Relaxed point defects in Sr3TaAs3O (Pnma)

Each is one defect in a periodic cell, named by the atoms that it adds and removes. Nearby atoms may have rearranged, and its site needn't be the most stable one. Unless it was free, the lattice is the bulk crystal's, which may come from another functional.

One interstitial Ta atom (As24O8Sr24Ta9, charge +5), loosely relaxed in r2SCAN+rVV10:
65
Lattice="6.3919 -10.6808 0 -6.3919 -10.6808 0 0 0 -12.9392" pbc="T T T"
Ta -4.171 -13.357 -12.253
O -2.318 -13.449 -12.319
Ta 2.206 -13.293 -12.311
O 4.078 -13.351 -12.238
Sr -1.173 -11.395 -11.689
Sr 1.134 -18.379 -11.595
Sr -1.633 -15.601 -11.304
As 1.495 -15.416 -11.327
As 1.719 -11.112 -11.292
Sr 1.48 -7.986 -11.257
Sr -1.659 -4.843 -11.254
As 1.497 -4.76 -11.274
Sr 4.826 -11.159 -11.246
As -4.698 -11.048 -11.205
As -1.806 -8.164 -11.071
As 4.587 -8.028 -11.142
Ta -3.257 -9.698 -9.791
As -1.803 -11.1 -8.412
As -4.724 -8.2 -8.427
Sr 1.561 -15.51 -8.192
Sr 4.618 -8.06 -8.152
As 1.517 -7.989 -8.176
As -1.654 -15.515 -8.088
Sr 1.663 -11.107 -8.131
As -1.754 -4.79 -8.106
As 4.737 -11.213 -8.016
Sr 1.57 -4.883 -8.039
Sr -1.529 -7.704 -7.919
Sr -4.989 -11.342 -7.755
O 0.764 -13.298 -7.258
Ta -1.089 -13.329 -7.246
O 0.748 -2.795 -7.004
Ta -1.128 -2.718 -7.014
Ta 1.075 -18.75 -5.916
O -0.778 -18.71 -5.851
Ta 1.098 -8.008 -5.757
O -0.775 -7.974 -5.642
As 1.755 -16.609 -5
As -1.67 -13.277 -4.91
As 1.682 -10.213 -4.884
Sr -1.529 -16.51 -4.839
Sr 1.624 -13.338 -4.83
Sr 4.799 -10.204 -4.764
As -4.689 -10.15 -4.839
As 1.757 -5.853 -4.792
Sr -1.542 -10.138 -4.734
Sr -1.503 -5.798 -4.664
Sr 1.566 -2.757 -4.659
As 4.74 -13.369 -4.647
Sr 1.673 -16.41 -1.772
Sr -1.555 -13.456 -1.813
As 1.596 -13.298 -1.738
Sr -4.797 -10.179 -1.732
Sr 1.656 -10.183 -1.703
Sr -1.544 -2.659 -1.653
As -1.441 -16.581 -1.598
As -4.789 -13.308 -1.627
As -1.527 -10.167 -1.624
Sr 1.669 -5.812 -1.634
As 4.91 -10.188 -1.544
As -1.461 -5.915 -1.468
O -4.078 -7.983 -0.809
O 2.341 -8.003 -0.705
Ta -2.229 -8.055 -0.635
Ta 4.208 -8.03 -0.621

One interstitial Ta atom (As24O8Sr24Ta9, charge +4, atomic moments summing to 0.6 μB), loosely relaxed in r2SCAN+rVV10:
65
Lattice="6.3919 -10.6808 0 -6.3919 -10.6808 0 0 0 -12.9392" pbc="T T T"
Ta -4.162 -13.354 -12.266
O -2.308 -13.433 -12.306
Ta 2.21 -13.289 -12.313
O 4.083 -13.35 -12.235
Sr -1.187 -11.34 -11.665
Sr 1.172 -18.378 -11.581
Sr -1.636 -15.587 -11.284
As 1.488 -15.401 -11.313
As 1.722 -11.103 -11.31
Sr 1.474 -7.98 -11.257
Sr -1.664 -4.854 -11.26
As 1.496 -4.76 -11.278
Sr 4.827 -11.152 -11.243
As -4.732 -11.075 -11.229
As -1.826 -8.15 -11.103
As 4.6 -8.021 -11.145
Ta -3.278 -9.737 -9.797
As -1.823 -11.152 -8.374
As -4.725 -8.187 -8.395
Sr 1.556 -15.519 -8.161
Sr 4.629 -8.064 -8.151
As 1.52 -7.995 -8.18
As -1.661 -15.526 -8.069
Sr 1.624 -11.121 -8.142
As -1.749 -4.805 -8.101
As 4.715 -11.227 -8.017
Sr 1.571 -4.886 -8.048
Sr -1.54 -7.742 -7.945
Sr -4.994 -11.328 -7.767
Ta -1.099 -13.33 -7.22
O 0.765 -13.301 -7.24
O 0.753 -2.794 -7.017
Ta -1.123 -2.725 -7.018
O -0.78 -18.698 -5.851
Ta 1.078 -18.736 -5.914
Ta 1.088 -8.013 -5.764
O -0.787 -7.985 -5.657
As 1.744 -16.591 -4.975
As -1.624 -13.312 -4.859
As 1.684 -10.21 -4.883
Sr -1.529 -16.508 -4.833
Sr 1.632 -13.343 -4.833
As -4.692 -10.153 -4.849
Sr -1.55 -10.169 -4.763
Sr 4.801 -10.2 -4.773
As 1.749 -5.86 -4.795
Sr -1.512 -5.802 -4.68
Sr 1.603 -2.751 -4.68
As 4.76 -13.366 -4.648
Sr 1.668 -16.409 -1.771
Sr -1.532 -13.431 -1.796
As 1.62 -13.298 -1.743
Sr -4.786 -10.176 -1.735
Sr 1.647 -10.179 -1.702
Sr -1.529 -2.657 -1.652
As -1.449 -16.568 -1.589
As -4.77 -13.306 -1.647
As -1.532 -10.169 -1.635
As 4.911 -10.18 -1.553
Sr 1.666 -5.803 -1.634
As -1.461 -5.897 -1.479
O -4.082 -7.978 -0.818
O 2.339 -7.996 -0.706
Ta -2.227 -8.039 -0.639
Ta 4.208 -8.023 -0.62

O in place of one Sr atom (As24O9Sr23Ta8, charge +2), loosely relaxed in r2SCAN+rVV10:
64
Lattice="6.3919 -10.6808 0 -6.3919 -10.6808 0 0 0 -12.9392" pbc="T T T"
Ta -4.232 -13.37 -12.361
Ta 2.163 -13.366 -12.354
O -2.36 -13.384 -12.306
O 4.037 -13.378 -12.27
As 1.477 -15.51 -11.392
As -4.878 -11.191 -11.413
As 1.484 -4.837 -11.372
Sr 1.494 -18.698 -11.279
Sr -1.645 -15.578 -11.325
Sr -1.625 -11.194 -11.348
As 1.504 -11.226 -11.346
Sr 4.772 -11.193 -11.312
Sr 1.494 -8.019 -11.281
Sr -1.672 -4.89 -11.253
As -1.66 -8.053 -11.238
As 4.727 -8.05 -11.231
As 1.541 -18.614 -8.199
As -1.712 -15.715 -8.187
As -1.748 -11.37 -8.193
Sr -4.849 -11.236 -8.232
Sr -1.726 -8.104 -8.175
As 1.546 -8.077 -8.249
Sr 4.707 -8.134 -8.169
Sr 1.571 -4.915 -8.194
Sr 1.547 -11.288 -8.065
As 4.703 -11.289 -8.11
As -1.687 -4.94 -8.077
O 0.788 -13.467 -7.273
Ta -1.021 -13.542 -7.236
O 0.848 -2.734 -7.213
Ta -1.026 -2.768 -7.138
Ta 0.998 -7.92 -5.897
O -0.843 -18.831 -5.783
Ta 1.03 -18.76 -5.84
O -0.859 -8.105 -5.807
O 1.043 -11.17 -5.637
Sr 1.674 -13.472 -4.985
Sr -1.333 -10.437 -4.949
As -4.56 -10.215 -4.942
As 1.625 -5.845 -4.869
Sr -1.617 -16.656 -4.842
As -1.573 -13.561 -4.84
Sr -4.698 -13.389 -4.842
Sr 4.954 -10.365 -4.847
Sr -1.666 -5.921 -4.822
As -1.527 -2.786 -4.75
As 1.628 -16.691 -4.717
As 1.884 -9.888 -4.593
As -4.744 -13.377 -1.799
Sr -1.524 -13.396 -1.751
As 1.653 -13.371 -1.807
Sr -4.765 -10.238 -1.698
As -1.532 -10.195 -1.697
Sr 1.575 -5.837 -1.653
Sr -1.501 -2.709 -1.701
As -1.545 -16.559 -1.643
Sr 1.581 -16.522 -1.612
As 4.883 -10.19 -1.642
As -1.558 -5.877 -1.616
Sr 1.589 -10.252 -1.518
O -4.063 -8.048 -0.714
Ta -2.19 -8.045 -0.671
O 2.328 -8.034 -0.71
Ta 4.206 -8.037 -0.669

O in place of one Sr atom (As24O9Sr23Ta8, charge +4), loosely relaxed in r2SCAN+rVV10:
64
Lattice="6.3919 -10.6808 0 -6.3919 -10.6808 0 0 0 -12.9392" pbc="T T T"
Ta -4.194 -13.263 -12.294
O -2.327 -13.292 -12.276
O 4.086 -13.297 -12.109
Ta 2.227 -13.286 -12.041
As -4.793 -11.05 -11.378
Sr -1.516 -11.11 -11.386
Sr -1.582 -15.478 -11.289
As 1.642 -11.06 -11.336
Sr 4.866 -11.063 -11.338
Sr 1.469 -7.92 -11.299
As 4.72 -7.963 -11.2
Sr -1.513 -4.831 -11.201
As 1.585 -4.7 -11.203
As -1.704 -7.983 -11.042
Sr 1.472 -18.587 -10.941
As 1.622 -15.347 -10.62
Sr -4.72 -11.661 -8.403
O -0.146 -17.485 -8.309
As 2.442 -16.277 -8.287
As -1.6 -11.776 -8.293
Sr 1.633 -11.306 -8.164
Sr 4.278 -8.323 -8.188
As 1.264 -8.155 -8.248
As -1.431 -15.984 -8.135
As 4.819 -11.362 -8.125
Sr 1.662 -5.106 -8.06
Sr -1.851 -8.34 -7.984
As -1.658 -5.054 -7.973
Ta -0.709 -13.688 -7.089
O 0.825 -2.924 -7.148
O 1.053 -13.284 -6.953
Ta -1.031 -2.778 -7.034
Ta 0.731 -18.136 -6.672
As -4.369 -9.5 -6.234
O -0.886 -18.582 -5.854
Ta 0.978 -8.094 -5.821
O -0.883 -8.15 -5.659
As 1.724 -16.176 -5.603
As 1.82 -10.177 -4.883
Sr 5.046 -10.172 -4.92
As 1.613 -5.915 -4.859
Sr -4.671 -13.496 -4.784
As -1.512 -13.483 -4.771
Sr -1.559 -10.367 -4.831
Sr -1.698 -16.58 -4.667
Sr -1.601 -5.945 -4.695
As -1.47 -2.687 -4.663
Sr 1.763 -13.233 -4.622
As -4.77 -13.269 -1.738
Sr -1.558 -13.288 -1.718
Sr 1.613 -10.157 -1.677
As 4.885 -10.092 -1.722
As -1.508 -16.449 -1.556
As -1.591 -10.045 -1.633
Sr 1.578 -5.755 -1.616
Sr -1.537 -2.624 -1.594
Sr 1.57 -16.477 -1.486
As 1.587 -13.406 -1.465
As -1.611 -5.797 -1.485
Sr -4.816 -10.133 -1.444
O 2.353 -7.959 -0.717
Ta 4.225 -7.964 -0.652
Ta -2.249 -7.954 -0.486
O -4.13 -7.923 -0.473

O in place of one Sr atom (As24O9Sr23Ta8, charge -2), loosely relaxed in r2SCAN+rVV10:
64
Lattice="6.3919 -10.6808 0 -6.3919 -10.6808 0 0 0 -12.9392" pbc="T T T"
Ta -4.12 -13.43 -12.287
Ta 2.252 -13.285 -12.289
O -0.721 -17.984 -12.218
O -2.238 -13.438 -12.226
O 4.138 -13.345 -12.226
Sr 1.412 -7.99 -11.36
As 1.546 -4.892 -11.351
Sr -1.517 -15.743 -11.341
As -4.778 -11.327 -11.25
Sr -1.563 -11.173 -11.298
As 1.622 -11.114 -11.329
Sr -1.627 -4.918 -11.295
As 1.552 -15.348 -11.232
Sr 4.928 -11.216 -11.244
As -1.685 -8.032 -11.2
As 4.497 -8.171 -10.975
As 1.531 -8.029 -8.27
As 1.501 -18.695 -8.168
Sr 1.619 -11.167 -8.154
Sr -1.743 -8.021 -8.19
Sr 1.609 -4.874 -8.167
Sr 1.599 -15.607 -8.108
As -1.653 -15.503 -8.078
As -1.633 -11.199 -8.073
Sr -4.778 -11.108 -8.106
As -1.647 -4.822 -8.065
As 4.744 -11.204 -8.03
Sr 4.719 -8.019 -8.009
O 0.908 -13.364 -7.168
O 0.908 -2.671 -7.165
Ta -0.969 -13.353 -7.103
Ta -0.968 -2.678 -7.081
Ta 1.022 -8.017 -5.886
Ta 1.056 -18.702 -5.772
O -0.856 -8.024 -5.792
O -0.829 -18.711 -5.683
Sr -1.559 -16.472 -4.857
As 1.724 -10.156 -4.886
As 1.683 -5.858 -4.93
As 1.698 -16.535 -4.786
Sr 1.748 -13.376 -4.778
Sr -4.637 -13.348 -4.778
As -4.678 -10.19 -4.791
Sr -1.557 -10.215 -4.798
Sr -1.578 -5.83 -4.793
As -1.471 -13.342 -4.721
Sr 4.869 -10.23 -4.745
As -1.469 -2.686 -4.695
As -1.611 -16.489 -1.798
As -4.66 -13.361 -1.74
Sr -1.427 -13.365 -1.657
As 1.735 -13.35 -1.743
Sr 1.65 -5.824 -1.702
As -1.431 -10.188 -1.602
Sr 1.7 -10.191 -1.646
As 4.93 -10.13 -1.558
As -1.483 -5.834 -1.591
Sr -1.427 -2.684 -1.646
Sr -4.728 -10.227 -1.486
Sr 1.537 -16.541 -1.422
O -3.97 -8.033 -0.888
O 2.414 -7.981 -0.727
Ta -2.148 -8.018 -0.645
Ta 4.322 -7.944 -0.584

O in place of one Sr atom (As24O9Sr23Ta8, charge -4), loosely relaxed in r2SCAN+rVV10:
64
Lattice="6.3919 -10.6808 0 -6.3919 -10.6808 0 0 0 -12.9392" pbc="T T T"
Ta -4.197 -13.351 -12.242
O 4.077 -13.376 -12.181
O -2.313 -13.311 -12.182
Ta 2.193 -13.333 -12.243
Sr 1.759 -8.002 -11.36
Sr -1.568 -15.565 -11.314
As 1.551 -11.163 -11.261
Sr -1.612 -11.09 -11.282
Sr 4.824 -11.119 -11.326
Sr -1.614 -4.917 -11.278
As 1.554 -4.836 -11.251
As -1.519 -18.68 -11.202
As 1.538 -15.412 -11.163
As -4.853 -11.271 -11.17
As -1.357 -8.005 -11.159
As 1.553 -18.699 -8.152
Sr -1.699 -8.02 -8.189
As 1.573 -8.017 -8.218
Sr 4.787 -8.017 -8.188
Sr 1.592 -15.606 -8.062
Sr 1.606 -11.162 -8.107
Sr -4.795 -11.113 -8.066
Sr 1.609 -4.877 -8.097
As -1.662 -15.508 -8.036
As -1.65 -11.205 -8.046
As 4.733 -11.21 -8.038
As -1.648 -4.835 -8.038
Ta -0.991 -13.357 -7.066
O 0.887 -13.366 -7.109
Ta -0.988 -2.68 -7.065
O 0.891 -2.674 -7.107
Ta 1.017 -8.019 -5.85
Ta 1.017 -18.7 -5.775
O -0.868 -8.019 -5.783
O -0.869 -18.699 -5.724
As 1.671 -10.174 -4.871
As 1.668 -5.866 -4.862
As 1.673 -16.544 -4.774
As -4.718 -10.179 -4.78
Sr -1.596 -10.195 -4.765
Sr -1.598 -5.844 -4.755
Sr -1.57 -16.486 -4.714
Sr 1.681 -13.384 -4.69
Sr -4.708 -13.337 -4.688
As -1.541 -13.332 -4.699
Sr 4.821 -10.229 -4.716
As -1.539 -2.701 -4.698
As 1.602 -13.418 -1.671
As -4.787 -13.271 -1.669
As -1.738 -16.228 -1.592
Sr -1.532 -13.266 -1.63
As 4.652 -10.457 -1.602
As -1.469 -10.167 -1.616
Sr 1.68 -10.156 -1.583
As -1.466 -5.835 -1.606
Sr 1.68 -5.85 -1.575
Sr -1.533 -2.739 -1.627
Sr 1.39 -16.703 -1.364
Sr -5.003 -9.985 -1.373
O 0.005 -18.687 -1.326
O 2.566 -8.001 -0.778
Ta 4.617 -8.002 -0.734
O -3.825 -8.002 -0.59
Ta -2.022 -8.002 -0.565

O in place of one Sr atom (As24O9Sr23Ta8, charge +1, atomic moments summing to 0.5 μB), loosely relaxed in r2SCAN+rVV10:
64
Lattice="6.3919 -10.6808 0 -6.3919 -10.6808 0 0 0 -12.9392" pbc="T T T"
Ta -4.237 -13.378 -12.359
Ta 2.165 -13.37 -12.376
O -2.364 -13.391 -12.288
O 4.039 -13.383 -12.274
As 1.464 -15.518 -11.432
As -4.894 -11.214 -11.399
As 1.491 -11.242 -11.363
As 1.469 -4.844 -11.374
Sr 1.481 -18.714 -11.291
Sr -1.659 -15.593 -11.312
Sr -1.646 -11.187 -11.344
Sr 4.766 -11.192 -11.309
Sr 1.483 -8.027 -11.282
Sr -1.679 -4.9 -11.255
As -1.677 -8.05 -11.221
As 4.714 -8.054 -11.212
As 1.533 -8.08 -8.259
As 1.537 -18.64 -8.219
As -1.746 -11.348 -8.172
Sr -4.849 -11.23 -8.232
Sr 4.687 -8.157 -8.154
Sr -1.72 -8.098 -8.166
Sr 1.535 -4.92 -8.206
As -1.744 -15.723 -8.134
Sr 1.533 -11.28 -8.074
As 4.691 -11.29 -8.105
As -1.697 -4.921 -8.073
O 0.772 -13.468 -7.281
Ta -1.04 -13.521 -7.216
O 0.853 -2.73 -7.213
Ta -1.023 -2.764 -7.13
Ta 1.033 -18.768 -5.852
Ta 1.011 -7.912 -5.897
O -0.841 -18.826 -5.781
O -0.85 -8.091 -5.803
O 1.035 -11.148 -5.642
Sr 1.679 -13.448 -5
As -4.557 -10.215 -4.955
Sr -1.299 -10.425 -4.927
As 1.639 -5.832 -4.882
As 1.639 -16.674 -4.769
Sr -1.61 -16.644 -4.832
As -1.561 -13.545 -4.818
Sr -4.681 -13.38 -4.846
Sr 4.967 -10.36 -4.827
Sr -1.647 -5.909 -4.826
As -1.524 -2.777 -4.742
As 1.916 -9.87 -4.617
As -4.726 -13.384 -1.808
As 1.673 -13.376 -1.829
Sr -1.512 -13.398 -1.734
Sr -4.76 -10.249 -1.692
As -1.52 -10.202 -1.68
Sr 1.582 -5.84 -1.655
Sr -1.481 -2.713 -1.697
As -1.539 -16.564 -1.635
Sr 1.592 -16.535 -1.646
As 4.879 -10.194 -1.632
As -1.55 -5.884 -1.617
Sr 1.592 -10.248 -1.539
O -4.058 -8.056 -0.721
Ta -2.183 -8.055 -0.667
O 2.33 -8.036 -0.707
Ta 4.21 -8.042 -0.658

O in place of one Sr atom (As24O9Sr23Ta8, charge +3, atomic moments summing to 0.5 μB), loosely relaxed in r2SCAN+rVV10:
64
Lattice="6.3919 -10.6808 0 -6.3919 -10.6808 0 0 0 -12.9392" pbc="T T T"
Ta -4.167 -13.276 -12.3
O -2.298 -13.301 -12.275
Ta 2.274 -13.266 -12.176
O 4.135 -13.286 -12.197
As -4.773 -11.064 -11.398
Sr -1.483 -11.112 -11.405
Sr -1.565 -15.491 -11.273
As 1.662 -11.084 -11.343
Sr 4.885 -11.073 -11.35
Sr -1.487 -4.842 -11.281
As -1.602 -18.658 -11.157
Sr 1.525 -7.952 -11.25
As 1.608 -4.703 -11.187
As -1.631 -7.996 -11.096
Sr 1.56 -18.615 -11.021
As 1.653 -15.416 -10.944
As 2.412 -16.109 -8.683
Sr -4.717 -11.636 -8.404
As -1.605 -11.634 -8.297
Sr 1.64 -11.332 -8.154
As 1.353 -8.174 -8.22
As -1.5 -15.874 -8.089
As 4.817 -11.345 -8.14
Sr 4.41 -8.253 -8.146
As -1.694 -5.02 -8.065
O -0.139 -17.236 -7.988
Sr -1.807 -8.276 -8.048
Sr 1.619 -5.121 -8.04
O 0.829 -2.914 -7.159
Ta -0.826 -13.594 -7.092
Ta -1.036 -2.777 -7.089
O 0.966 -13.361 -6.999
Ta 0.706 -18.014 -6.378
As -4.353 -9.378 -6.405
O -0.955 -18.62 -5.761
Ta 0.98 -8.132 -5.805
O -0.886 -8.16 -5.706
Sr -1.628 -10.344 -4.876
As 1.74 -10.26 -4.884
Sr 4.944 -10.196 -4.906
As -1.599 -13.448 -4.767
As 1.574 -5.957 -4.813
Sr 1.662 -2.875 -4.777
As 1.511 -16.517 -4.666
Sr 1.712 -13.412 -4.697
Sr -1.712 -5.997 -4.72
As -1.516 -2.726 -4.723
Sr -1.733 -16.577 -4.545
As -4.744 -13.284 -1.741
Sr -1.526 -13.28 -1.722
Sr 1.633 -10.158 -1.689
As -1.56 -10.06 -1.672
As 4.915 -10.074 -1.717
Sr -1.506 -2.625 -1.667
As 1.625 -13.368 -1.564
Sr 1.586 -5.774 -1.576
Sr 1.586 -16.486 -1.538
As -1.534 -16.427 -1.451
Sr -4.779 -10.132 -1.485
As -1.557 -5.795 -1.505
O 2.376 -7.977 -0.671
Ta 4.249 -7.962 -0.606
O -4.073 -7.953 -0.509
Ta -2.194 -7.957 -0.535

O in place of one Sr atom (As24O9Sr23Ta8, charge -1, atomic moments summing to 0.5 μB), loosely relaxed in r2SCAN+rVV10:
64
Lattice="6.3919 -10.6808 0 -6.3919 -10.6808 0 0 0 -12.9392" pbc="T T T"
Ta -4.114 -13.449 -12.299
Ta 2.258 -13.287 -12.295
O -0.771 -17.985 -12.179
O -2.234 -13.441 -12.233
O 4.142 -13.345 -12.237
Sr 1.379 -8.002 -11.366
As 1.576 -4.923 -11.354
Sr -1.489 -15.708 -11.31
Sr -1.567 -11.187 -11.289
Sr 4.919 -11.224 -11.252
As 1.623 -11.129 -11.313
Sr -1.609 -4.908 -11.303
As 1.577 -15.357 -11.224
As -4.792 -11.361 -11.248
As -1.71 -8.039 -11.201
As 4.452 -8.166 -10.949
As 1.525 -8.019 -8.279
As 1.497 -18.684 -8.161
Sr -1.746 -8.018 -8.177
Sr 1.619 -4.865 -8.162
Sr 1.61 -15.598 -8.094
As -1.642 -15.51 -8.079
As -1.633 -11.196 -8.075
Sr 1.619 -11.157 -8.141
Sr -4.774 -11.1 -8.103
As -1.636 -4.817 -8.079
As 4.752 -11.182 -8.034
Sr 4.71 -8.009 -7.975
O 0.906 -13.358 -7.168
O 0.905 -2.661 -7.17
Ta -0.969 -13.352 -7.108
Ta -0.969 -2.668 -7.096
Ta 1.025 -8.012 -5.89
Ta 1.062 -18.695 -5.765
O -0.851 -8.019 -5.794
O -0.821 -18.705 -5.666
Sr -1.554 -16.461 -4.858
As 1.731 -10.148 -4.888
As 1.691 -5.854 -4.934
As 1.697 -16.524 -4.788
Sr 1.743 -13.365 -4.785
Sr -4.638 -13.346 -4.79
As -4.669 -10.183 -4.792
Sr -1.547 -10.214 -4.802
Sr -1.574 -5.83 -4.788
As -1.475 -13.338 -4.727
Sr 4.874 -10.223 -4.735
As -1.478 -2.682 -4.712
As -1.602 -16.503 -1.783
As -4.661 -13.373 -1.745
Sr -1.431 -13.362 -1.669
As 1.73 -13.351 -1.742
Sr 1.702 -10.192 -1.657
Sr 1.646 -5.837 -1.719
Sr -1.428 -2.688 -1.66
As -1.429 -10.192 -1.603
As -1.479 -5.834 -1.583
Sr -4.73 -10.238 -1.503
As 4.931 -10.138 -1.548
Sr 1.545 -16.543 -1.428
O -3.973 -8.041 -0.905
Ta -2.156 -8.023 -0.661
O 2.406 -7.992 -0.726
Ta 4.31 -7.959 -0.587

O in place of one Sr atom (As24O9Sr23Ta8, charge -3, atomic moments summing to 0.6 μB), loosely relaxed in r2SCAN+rVV10:
64
Lattice="6.3919 -10.6808 0 -6.3919 -10.6808 0 0 0 -12.9392" pbc="T T T"
Ta -4.187 -13.354 -12.242
O 4.106 -13.369 -12.175
O -2.304 -13.31 -12.17
Ta 2.223 -13.327 -12.248
Sr -1.564 -15.543 -11.279
As 1.574 -11.155 -11.283
Sr -1.605 -11.094 -11.256
Sr 4.842 -11.12 -11.284
Sr 1.732 -7.998 -11.327
Sr -1.616 -4.918 -11.259
As 1.552 -4.835 -11.255
As -1.504 -18.66 -11.234
As 1.539 -15.406 -11.196
As -4.846 -11.265 -11.19
As -1.383 -8.007 -11.156
Sr -1.595 -18.683 -8.189
Sr -1.692 -8.009 -8.175
As 1.582 -8.01 -8.205
As 1.563 -18.687 -8.147
Sr 1.595 -15.593 -8.076
Sr 1.606 -11.153 -8.106
Sr -4.793 -11.105 -8.07
Sr 1.604 -4.869 -8.091
As -1.659 -15.502 -8.018
As -1.647 -11.195 -8.034
As 4.733 -11.196 -8.032
As -1.652 -4.825 -8.031
O 0.89 -13.356 -7.113
Ta -0.987 -13.347 -7.054
Ta -0.99 -2.672 -7.06
O 0.887 -2.665 -7.115
Ta 1.02 -18.691 -5.773
O -0.855 -8.009 -5.771
Ta 1.028 -8.007 -5.833
O -0.867 -18.686 -5.733
As 1.663 -16.537 -4.756
As -4.726 -10.173 -4.77
Sr -1.597 -10.188 -4.767
As 1.674 -10.167 -4.848
Sr 4.819 -10.222 -4.774
As 1.677 -5.858 -4.833
Sr -1.599 -5.833 -4.761
Sr -1.572 -16.483 -4.718
Sr 1.704 -13.377 -4.707
Sr -4.691 -13.329 -4.707
As -1.52 -13.331 -4.679
As -1.521 -2.689 -4.685
As 1.676 -13.395 -1.69
As -4.75 -13.285 -1.682
Sr -1.498 -13.251 -1.613
As 4.668 -10.45 -1.609
As -1.479 -10.169 -1.598
Sr 1.631 -10.14 -1.59
As -1.499 -5.859 -1.601
Sr 1.648 -5.825 -1.566
Sr -1.482 -2.795 -1.618
O -0.161 -18.92 -1.508
As -1.72 -16.226 -1.53
Sr 1.345 -16.775 -1.399
Sr -4.917 -10.057 -1.396
O 2.54 -8.005 -0.791
Ta 4.528 -7.931 -0.714
O -3.88 -8.032 -0.603
Ta -2.065 -8.011 -0.55

O in place of one Ta atom (As24O9Sr24Ta7, charge +1), loosely relaxed in r2SCAN+rVV10:
64
Lattice="6.3919 -10.6808 0 -6.3919 -10.6808 0 0 0 -12.9392" pbc="T T T"
Ta -4.23 -13.211 -12.446
Ta 2.147 -13.338 -12.322
O -2.356 -13.235 -12.309
O 4.018 -13.31 -12.247
As -4.918 -11.004 -11.644
Sr 1.362 -18.617 -11.52
Sr 4.708 -11.067 -11.367
Sr -1.66 -11.03 -11.367
Sr -1.668 -15.456 -11.312
As 1.486 -15.494 -11.339
As 1.457 -11.186 -11.332
Sr 1.405 -7.93 -11.305
Sr -1.651 -4.823 -11.266
As 1.473 -4.623 -11.33
As -1.849 -7.942 -11.093
As 4.659 -7.922 -11.129
Sr -4.915 -11.667 -8.7
As 1.551 -8.057 -8.301
Sr 1.573 -15.467 -8.165
As 4.788 -11.238 -8.176
As -1.653 -15.497 -8.088
Sr 1.664 -11.132 -8.117
Sr 1.555 -4.981 -8.117
As -1.737 -4.895 -8.063
As -1.872 -11.133 -8.043
Sr 4.58 -8.045 -8.049
Sr -1.458 -8.02 -7.887
O 0.817 -2.799 -7.254
O 0.845 -13.316 -7.224
Ta -1.027 -13.341 -7.094
Ta -1.054 -2.727 -7.123
As -3.635 -10.304 -6.285
As 1.057 -18.993 -5.844
Ta 1.678 -7.999 -5.79
O 3.692 -7.979 -5.801
O -0.334 -7.991 -5.682
As 1.778 -16.839 -5.124
Sr -1.66 -16.616 -4.878
Sr -4.644 -13.257 -4.945
Sr 1.76 -13.398 -4.833
As -1.482 -13.345 -4.754
As 1.783 -10.356 -4.815
Sr 4.798 -10.055 -4.844
Sr -1.34 -5.882 -4.805
As 1.697 -5.642 -4.816
As -1.493 -2.622 -4.748
Sr -1.128 -10.033 -4.617
O -5.561 -9.347 -4.391
Sr -4.809 -9.999 -2.091
As -4.686 -13.215 -1.9
Sr 1.668 -16.446 -1.826
As 1.685 -13.339 -1.781
Sr -1.467 -13.307 -1.707
Sr 1.662 -5.699 -1.693
Sr -1.466 -2.612 -1.684
As -1.46 -16.5 -1.61
Sr 1.672 -10.187 -1.649
As -1.497 -10.097 -1.556
As 4.877 -10.088 -1.579
As -1.473 -5.813 -1.566
O -4.065 -7.933 -0.83
O 2.331 -7.93 -0.704
Ta -2.196 -7.946 -0.601
Ta 4.204 -7.939 -0.608

O in place of one Ta atom (As24O9Sr24Ta7, charge +3), loosely relaxed in r2SCAN+rVV10:
64
Lattice="6.3919 -10.6808 0 -6.3919 -10.6808 0 0 0 -12.9392" pbc="T T T"
Ta 2.152 -13.389 -12.328
Ta -4.239 -13.308 -12.328
O 4.021 -13.371 -12.208
O -2.37 -13.328 -12.208
As 1.468 -15.591 -11.475
As -4.923 -11.106 -11.477
Sr -1.693 -15.575 -11.323
Sr 4.7 -11.124 -11.325
Sr 1.491 -8.009 -11.278
As 1.446 -11.292 -11.243
Sr -1.666 -11.121 -11.229
As 4.765 -8.009 -11.174
Sr -1.669 -4.896 -11.224
As 1.443 -4.721 -11.24
Sr 1.51 -18.69 -11.102
As -1.717 -8.009 -10.956
Sr 1.358 -15.012 -8.563
Sr -5.028 -11.705 -8.569
As 1.539 -8.015 -8.263
As -1.701 -15.375 -8.103
As 4.695 -11.333 -8.108
Sr 4.624 -8.012 -8.059
Sr 1.603 -11.023 -8.038
Sr 1.599 -5.006 -8.035
As -2.095 -11.035 -7.86
As -2.104 -4.99 -7.85
Sr -1.43 -8.012 -7.768
As 1.522 -18.696 -7.254
O 0.691 -13.137 -7.18
O 0.69 -2.89 -7.179
Ta -1.166 -13.248 -6.99
Ta -1.167 -2.776 -6.989
O 0.047 -18.704 -6.268
As 2.597 -16.649 -6.21
As -3.789 -10.063 -6.218
Ta 1.685 -8.013 -5.759
O 3.662 -8.009 -5.794
O -0.319 -8.011 -5.568
Sr -1.577 -16.719 -4.98
Sr 4.821 -9.978 -4.987
Sr -4.678 -13.361 -4.852
Sr 1.715 -13.342 -4.851
As 1.804 -10.365 -4.783
As 1.802 -5.66 -4.781
As -1.527 -13.384 -4.646
Sr -1.131 -10.066 -4.555
Sr -1.133 -5.957 -4.554
As -1.528 -2.634 -4.645
As 1.721 -13.386 -1.794
As -4.671 -13.311 -1.794
As -1.431 -16.56 -1.701
As 4.961 -10.136 -1.703
Sr -1.443 -13.362 -1.605
Sr 1.705 -10.23 -1.647
Sr 1.704 -5.786 -1.646
Sr -1.443 -2.655 -1.604
Sr 1.666 -16.502 -1.5
Sr -4.726 -10.194 -1.501
As -1.488 -10.146 -1.448
As -1.489 -5.871 -1.445
O 2.42 -8.008 -0.698
Ta 4.295 -8.008 -0.655
O -4.04 -8.008 -0.537
Ta -2.162 -8.009 -0.435
